Relaxed crystal structures

AcPd2Ge2 (I4/mmm), relaxed in r2SCAN:
{"group": "I4/mmm", "cell": {"a": 4.505, "c": 10.112}, "sites": [["Ac", "2a", 0, 0, 0], ["Pd", "4d", 0, 0.5, 0.25], ["Ge", "4e", 0, 0, 0.3718]]}
